Relaxed structures: Pnma SnS(100) on P-3m1 CaMg2Bi2(10-11)

7 cells of SnS(100) on 3 of CaMg2Bi2(10-11), with [021] along [2-1-1-3]; the film is strained by +3.2% and −2.7% in the plane and −0.1% along its normal. The learned potential PET-MAD placed the film on the substrate, for up to three pairs of terminations. DFT then relaxed up to 6 Å on each side of the interface, with the rest of the substrate held and the rest of the film rigid, and the same atoms of each slab alone.

The interface (42 Bi, 21 Ca, 42 Mg, 56 S and 56 Sn atoms), relaxed in r2SCAN+rVV10:
217
Lattice="2.367 8.6799 0 -14.2023 0 0 0 0 60.48" pbc="T T F"
Mg -9.474 2.019 7.508
Mg -4.74 2.019 7.508
Mg -0.006 2.019 7.508
Bi -11.841 3.544 7.811
Bi -7.107 3.544 7.811
Bi -2.373 3.544 7.811
Ca -9.472 5.809 8.371
Ca -4.738 5.809 8.371
Ca -0.004 5.809 8.371
Bi -11.84 8.034 8.446
Bi -7.106 8.034 8.446
Bi -2.372 8.034 8.446
Mg -11.84 0.822 9.319
Mg -7.106 0.822 9.319
Mg -2.372 0.822 9.319
Mg -11.834 3.849 10.737
Mg -7.1 3.849 10.737
Mg -2.366 3.849 10.737
Bi -9.47 5.39 11.551
Bi -4.736 5.39 11.551
Bi -0.001 5.39 11.551
Ca -11.835 7.703 11.794
Ca -7.101 7.703 11.794
Ca -2.367 7.703 11.794
Bi -11.835 1.271 12.203
Bi -7.101 1.271 12.203
Bi -2.367 1.271 12.203
Mg -9.468 2.792 12.939
Mg -4.734 2.792 12.939
Mg 0 2.792 12.939
Mg -9.468 5.819 14.418
Mg -4.734 5.819 14.418
Mg 0 5.819 14.418
Bi -11.835 7.34 15.153
Bi -7.101 7.34 15.153
Bi -2.367 7.34 15.153
Ca -11.835 0.934 15.485
Ca -7.101 0.934 15.485
Ca -2.367 0.934 15.485
Bi -9.468 3.208 15.817
Bi -4.734 3.208 15.817
Bi 0 3.208 15.817
Mg -11.835 4.729 16.552
Mg -7.101 4.729 16.552
Mg -2.367 4.729 16.552
Mg -11.835 7.755 18.031
Mg -7.101 7.755 18.031
Mg -2.367 7.755 18.031
Bi -11.835 0.596 18.767
Bi -7.101 0.596 18.767
Bi -2.367 0.596 18.767
Ca -9.468 2.87 19.099
Ca -4.734 2.87 19.099
Ca 0 2.87 19.099
Bi -11.835 5.144 19.431
Bi -7.101 5.144 19.431
Bi -2.367 5.144 19.431
Mg -9.468 6.665 20.166
Mg -4.734 6.665 20.166
Mg 0 6.665 20.166
Mg -11.835 1.012 21.645
Mg -7.101 1.012 21.645
Mg -2.367 1.012 21.645
Bi -9.468 2.533 22.381
Bi -4.734 2.533 22.381
Bi 0 2.533 22.381
Ca -11.835 4.807 22.712
Ca -7.101 4.807 22.712
Ca -2.367 4.807 22.712
Bi -9.468 7.081 23.044
Bi -4.734 7.081 23.044
Bi 0 7.081 23.044
Mg -11.835 8.602 23.78
Mg -7.101 8.602 23.78
Mg -2.367 8.602 23.78
Mg -9.468 2.949 25.259
Mg -4.734 2.949 25.259
Mg 0 2.949 25.259
Bi -11.835 4.469 25.994
Bi -7.101 4.469 25.994
Bi -2.367 4.469 25.994
Ca -4.724 6.726 26.345
Ca -9.474 6.716 26.377
Ca -0.003 6.702 26.407
Bi -9.464 0.304 26.649
Bi -4.718 0.314 26.653
Bi -0.015 0.304 26.675
Mg -11.836 1.833 27.306
Mg -7.098 1.845 27.314
Mg -2.369 1.875 27.381
Mg -11.879 4.913 28.897
Mg -2.376 4.913 28.897
Mg -7.129 4.96 28.86
Bi -4.748 6.471 29.682
Bi -9.49 6.403 29.813
Bi -0.015 6.312 29.916
Ca -2.361 8.623 29.87
Ca 2.29 8.62 29.93
Ca -7.072 8.657 29.893
Bi -11.849 2.184 30.162
Bi -7.081 2.267 30.184
Bi -2.485 2.26 30.269
Mg -9.52 3.725 30.959
Mg -4.836 3.95 31.047
Mg -0.037 3.579 31.066
Sn -8.066 6.294 33.075
Sn -3.687 7.436 33.075
Sn -1.607 0.077 33.273
Sn -11.351 1.34 33.31
Sn -12.291 5.228 33.286
Sn -6.961 2.44 33.382
Sn -2.413 3.79 33.438
S -8.251 0.128 33.517
S -9.21 3.901 33.495
S -4.762 5.059 33.468
S 0.657 2.83 33.567
S -10.24 7.669 33.594
S -3.727 1.517 33.704
S -0.369 6.464 33.75
S -3.147 7.629 35.743
S -1.005 0.283 35.84
S -7.544 6.362 35.788
S -11.862 5.224 35.883
S -10.902 1.463 35.98
S -2.075 3.968 36.027
S -6.535 2.656 36.069
Sn 0.131 2.595 36.238
Sn -5.394 4.98 36.231
Sn -10.65 7.551 36.196
Sn -6.354 8.666 36.168
Sn -4.338 1.247 36.265
Sn -9.743 3.767 36.28
Sn -0.937 6.328 36.288
Sn -12.354 1.041 38.868
Sn -7.958 2.281 38.868
Sn -3.562 3.521 38.868
Sn 0.834 4.761 38.868
Sn -8.973 6.001 38.868
Sn -4.577 7.241 38.868
Sn -0.181 8.481 38.868
S -5.77 0.875 39.219
S -1.374 2.115 39.219
S -11.18 3.355 39.219
S -6.784 4.595 39.219
S -2.388 5.835 39.219
S -12.194 7.075 39.219
S -7.798 8.315 39.219
S -12.865 0.876 41.462
S -8.47 2.116 41.462
S -4.074 3.356 41.462
S 0.322 4.596 41.462
S -9.484 5.836 41.462
S -5.088 7.076 41.462
S -0.692 8.316 41.462
Sn -5.25 1.039 41.81
Sn -0.854 2.279 41.81
Sn -10.661 3.519 41.81
Sn -6.265 4.759 41.81
Sn -1.869 5.999 41.81
Sn -11.675 7.239 41.81
Sn -7.279 8.479 41.81
Sn -1.508 0.097 44.44
Sn -11.314 1.337 44.44
Sn -6.918 2.577 44.44
Sn -2.522 3.817 44.44
Sn -12.329 5.057 44.44
Sn -7.933 6.297 44.44
Sn -3.537 7.537 44.44
S -8.092 0.261 44.8
S -3.696 1.501 44.8
S 0.699 2.741 44.8
S -9.107 3.981 44.8
S -4.711 5.221 44.8
S -0.315 6.461 44.8
S -10.121 7.701 44.8
S -0.989 0.26 47.03
S -10.795 1.5 47.03
S -6.399 2.74 47.03
S -2.003 3.98 47.03
S -11.809 5.22 47.03
S -7.413 6.46 47.03
S -3.018 7.7 47.03
Sn -8.606 0.096 47.393
Sn -4.21 1.336 47.393
Sn 0.186 2.576 47.393
Sn -9.62 3.816 47.393
Sn -5.224 5.056 47.393
Sn -0.828 6.296 47.393
Sn -10.635 7.536 47.393
Sn -12.381 1.033 50.049
Sn -7.985 2.273 50.049
Sn -3.589 3.513 50.049
Sn 0.807 4.753 50.049
Sn -8.999 5.993 50.049
Sn -4.603 7.233 50.049
Sn -0.207 8.473 50.049
S -5.788 0.875 50.405
S -1.392 2.115 50.405
S -11.199 3.355 50.405
S -6.803 4.595 50.405
S -2.407 5.835 50.405
S -12.213 7.075 50.405
S -7.817 8.315 50.405
S -12.899 0.872 52.6
S -8.503 2.112 52.6
S -4.107 3.352 52.6
S 0.289 4.592 52.6
S -9.518 5.832 52.6
S -5.122 7.072 52.6
S -0.726 8.312 52.6
Sn -5.289 1.03 52.969
Sn -0.893 2.27 52.969
Sn -10.699 3.51 52.969
Sn -6.303 4.75 52.969
Sn -1.908 5.99 52.969
Sn -11.714 7.23 52.969
Sn -7.318 8.47 52.969

The strained slab of Pnma SnS(100) alone (56 S and 56 Sn atoms), relaxed in r2SCAN+rVV10:
112
Lattice="2.367 8.6799 0 -14.2023 0 0 0 0 33.6" pbc="T T F"
Sn -1.539 0.091 6.973
Sn -11.345 1.331 6.973
Sn -6.949 2.571 6.973
Sn -2.554 3.811 6.973
Sn -12.36 5.051 6.973
Sn -7.964 6.291 6.973
Sn -3.568 7.531 6.973
S -8.127 0.25 7.339
S -3.732 1.49 7.339
S 0.664 2.73 7.339
S -9.142 3.97 7.339
S -4.746 5.21 7.339
S -0.35 6.45 7.339
S -10.156 7.69 7.339
S -1.038 0.244 9.526
S -10.844 1.484 9.526
S -6.448 2.724 9.526
S -2.052 3.964 9.526
S -11.859 5.204 9.526
S -7.463 6.444 9.526
S -3.067 7.684 9.526
Sn -8.65 0.089 9.898
Sn -4.254 1.329 9.898
Sn 0.142 2.569 9.898
Sn -9.664 3.809 9.898
Sn -5.269 5.049 9.898
Sn -0.872 6.289 9.898
Sn -10.679 7.529 9.898
Sn -12.41 1.029 12.543
Sn -8.014 2.269 12.543
Sn -3.618 3.509 12.543
Sn 0.778 4.749 12.543
Sn -9.028 5.989 12.543
Sn -4.632 7.229 12.543
Sn -0.236 8.469 12.543
S -5.825 0.864 12.894
S -1.429 2.104 12.894
S -11.235 3.344 12.894
S -6.839 4.584 12.894
S -2.444 5.824 12.894
S -12.25 7.064 12.894
S -7.854 8.304 12.894
S -12.921 0.865 15.137
S -8.525 2.105 15.137
S -4.129 3.345 15.137
S 0.267 4.585 15.137
S -9.539 5.825 15.137
S -5.143 7.065 15.137
S -0.747 8.305 15.137
Sn -5.306 1.028 15.485
Sn -0.91 2.268 15.485
Sn -10.716 3.507 15.485
Sn -6.32 4.747 15.485
Sn -1.924 5.987 15.485
Sn -11.731 7.227 15.485
Sn -7.335 8.467 15.485
Sn -1.563 0.085 18.115
Sn -11.37 1.325 18.115
Sn -6.974 2.565 18.115
Sn -2.578 3.805 18.115
Sn -12.384 5.045 18.115
Sn -7.988 6.285 18.115
Sn -3.592 7.525 18.115
S -8.148 0.249 18.475
S -3.752 1.489 18.475
S 0.644 2.729 18.475
S -9.162 3.969 18.475
S -4.766 5.209 18.475
S -0.37 6.449 18.475
S -10.177 7.689 18.475
S -1.044 0.248 20.705
S -10.85 1.488 20.705
S -6.454 2.728 20.705
S -2.058 3.968 20.705
S -11.865 5.208 20.705
S -7.469 6.448 20.705
S -3.073 7.688 20.705
Sn -8.661 0.084 21.068
Sn -4.265 1.324 21.068
Sn 0.131 2.564 21.068
Sn -9.676 3.804 21.068
Sn -5.28 5.044 21.068
Sn -0.884 6.284 21.068
Sn -10.69 7.524 21.068
Sn -12.436 1.021 23.724
Sn -8.04 2.261 23.724
Sn -3.644 3.501 23.724
Sn 0.752 4.741 23.724
Sn -9.055 5.981 23.724
Sn -4.659 7.221 23.724
Sn -0.263 8.461 23.724
S -5.844 0.863 24.08
S -1.448 2.103 24.08
S -11.254 3.343 24.08
S -6.858 4.583 24.08
S -2.462 5.823 24.08
S -12.268 7.063 24.08
S -7.872 8.303 24.08
S -12.955 0.861 26.275
S -8.559 2.1 26.275
S -4.163 3.341 26.275
S 0.233 4.58 26.275
S -9.573 5.821 26.275
S -5.177 7.061 26.275
S -0.781 8.3 26.275
Sn -5.344 1.018 26.644
Sn -0.949 2.258 26.644
Sn -10.755 3.498 26.644
Sn -6.359 4.738 26.644
Sn -1.963 5.978 26.644
Sn -11.769 7.218 26.644
Sn -7.373 8.458 26.644
